Relaxed surfaces of P3Zr6Se6In2 (P63/m)

Miller indices refer to the conventional cell with roughly a = 6.5 Å, c = 21.8 Å. A slab's termination, or an adsorbate's site, needn't be the most stable one. Unless it was free, the lattice is the bulk crystal's, which may come from another functional.

A (0001) slab with H added as an adsorbate (1 H, 4 In, 6 P, 12 Se and 12 Zr atoms), relaxed in RPBE with the first 18 atoms held:
35
Lattice="6.5953 0 0 -3.2976 5.7117 0 0 0 37.2269" pbc="T T F"
In 0 3.808 6.668
Se 4.408 0.006 8.667
Se 1.099 1.891 8.667
Se 4.386 3.814 8.667
Zr -1.107 1.935 10.359
Zr 2.175 3.786 10.359
Zr -1.068 5.703 10.359
P 0 0 11.807
P 3.298 1.904 11.803
P 0 3.808 11.811
Zr 4.366 0.009 13.254
Zr 1.122 1.926 13.254
Zr 4.405 3.777 13.254
Se 2.189 0.002 14.946
Se 5.499 1.894 14.946
Se 2.205 3.815 14.946
In 0 0 17.363
In 3.298 1.904 17.363
Se 2.176 0.007 19.767
Se 5.501 1.881 19.767
Se 2.216 3.823 19.767
Zr 4.305 0.001 21.46
Zr 1.146 1.983 21.46
Zr 4.442 3.728 21.46
P 0 0 22.906
P 3.298 1.904 22.904
P 0 3.808 22.894
Zr -1.123 1.966 24.312
Zr 2.157 3.756 24.312
Zr -1.034 5.702 24.312
Se 4.435 0.002 26.064
Se 1.082 1.87 26.064
Se 4.376 3.84 26.064
In 0 0 27.679
H 0 0 29.433

A (0001) slab with H added as an adsorbate (1 H, 4 In, 6 P, 12 Se and 12 Zr atoms), relaxed in RPBE with the first 18 atoms held:
35
Lattice="6.5953 0 0 -3.2976 5.7117 0 0 0 37.2269" pbc="T T F"
In 0 3.808 6.668
Se 4.408 0.006 8.667
Se 1.099 1.891 8.667
Se 4.386 3.814 8.667
Zr -1.107 1.935 10.359
Zr 2.175 3.786 10.359
Zr -1.068 5.703 10.359
P 0 0 11.807
P 3.298 1.904 11.803
P 0 3.808 11.811
Zr 4.366 0.009 13.254
Zr 1.122 1.926 13.254
Zr 4.405 3.777 13.254
Se 2.189 0.002 14.946
Se 5.499 1.894 14.946
Se 2.205 3.815 14.946
In 0 0 17.363
In 3.298 1.904 17.363
Se 2.189 0.021 19.775
Se 5.477 1.885 19.787
Se 2.222 3.806 19.781
Zr 1.052 1.957 21.473
Zr -2.125 3.832 21.471
Zr 1.07 5.631 21.473
P 0.002 0.015 22.913
P 3.288 1.903 22.934
P -0.002 3.791 22.886
Zr -1.103 1.974 24.296
Zr 2.108 3.883 24.328
Zr -1.074 5.564 24.332
Se 4.39 0.049 26.061
Se 4.399 3.8 26.07
Se 1.328 1.892 26.235
H -0.182 1.973 26.445
In 2.346 4.114 28.174

A (0001) slab with H added as an adsorbate (1 H, 4 In, 6 P, 12 Se and 12 Zr atoms), relaxed in RPBE with the first 18 atoms held:
35
Lattice="6.5953 0 0 -3.2976 5.7117 0 0 0 37.2269" pbc="T T F"
In 0 0 6.648
Se 4.4 0.002 8.67
Se 1.1 1.9 8.67
Se 4.394 3.809 8.67
Zr -1.107 1.935 10.359
Zr 2.175 3.786 10.359
Zr -1.068 5.703 10.359
P 0 0 11.807
P 3.298 1.904 11.803
P 0 3.808 11.811
Zr 4.366 0.009 13.254
Zr 1.122 1.926 13.254
Zr 4.405 3.777 13.254
Se 2.189 0.002 14.946
Se 5.499 1.894 14.946
Se 2.205 3.815 14.946
In 0 0 17.363
In 3.298 1.904 17.363
Se -1.082 1.923 19.74
Se 2.173 3.813 19.74
Se -1.091 5.687 19.74
Zr 4.422 0.103 21.435
Zr 1.176 1.831 21.435
Zr 4.295 3.778 21.435
P 0 0 22.879
P 3.298 1.904 22.872
P 0 3.808 22.876
Zr 2.198 0.066 24.286
Zr 5.439 1.871 24.286
Zr 2.256 3.775 24.286
Se 1.074 1.935 26.037
Se -2.159 3.814 26.037
Se 1.085 5.674 26.037
In 0 3.808 27.655
H 0 3.808 29.41

A (0001) slab (4 In, 6 P, 12 Se and 12 Zr atoms), relaxed in RPBE with the first 18 atoms held:
34
Lattice="6.5953 0 0 -3.2976 5.7117 0 0 0 37.2269" pbc="T T F"
In 0 3.808 6.668
Se 4.408 0.006 8.667
Se 1.099 1.891 8.667
Se 4.386 3.814 8.667
Zr -1.107 1.935 10.359
Zr 2.175 3.786 10.359
Zr -1.068 5.703 10.359
P 0 0 11.807
P 3.298 1.904 11.803
P 0 3.808 11.811
Zr 4.366 0.009 13.254
Zr 1.122 1.926 13.254
Zr 4.405 3.777 13.254
Se 2.189 0.002 14.946
Se 5.499 1.894 14.946
Se 2.205 3.815 14.946
In 0 0 17.363
In 3.298 1.904 17.363
Se 2.187 0.017 19.774
Se 5.487 1.886 19.774
Se 2.219 3.809 19.774
Zr 1.079 1.961 21.462
Zr -2.139 3.796 21.462
Zr 1.06 5.666 21.462
P 0 0 22.91
P 3.298 1.904 22.914
P 0 3.808 22.91
Zr -1.068 1.959 24.362
Zr 2.135 3.807 24.362
Zr -1.067 5.657 24.362
Se 4.397 0.015 26.046
Se 1.112 1.896 26.046
Se 4.383 3.8 26.046
In 0 0 28.065

A (0001) slab (4 In, 6 P, 12 Se and 12 Zr atoms), relaxed in RPBE with the first 18 atoms held:
34
Lattice="6.5953 0 0 -3.2976 5.7117 0 0 0 37.2269" pbc="T T F"
In 0 0 6.648
Se 4.4 0.002 8.67
Se 1.1 1.9 8.67
Se 4.394 3.809 8.67
Zr -1.107 1.935 10.359
Zr 2.175 3.786 10.359
Zr -1.068 5.703 10.359
P 0 0 11.807
P 3.298 1.904 11.803
P 0 3.808 11.811
Zr 4.366 0.009 13.254
Zr 1.122 1.926 13.254
Zr 4.405 3.777 13.254
Se 2.189 0.002 14.946
Se 5.499 1.894 14.946
Se 2.205 3.815 14.946
In 0 0 17.363
In 3.298 1.904 17.363
Se 2.188 0.017 19.769
Se 5.486 1.886 19.769
Se 2.219 3.808 19.769
Zr 1.072 1.952 21.459
Zr -2.143 3.807 21.459
Zr 1.071 5.664 21.459
P 0 0 22.911
P 3.298 1.904 22.91
P 0 3.808 22.893
Zr -1.058 1.981 24.358
Zr 2.111 3.805 24.358
Zr -1.053 5.638 24.358
Se 4.41 0.021 26.045
Se 1.111 1.882 26.045
Se 4.372 3.809 26.045
In 0 3.808 28.023
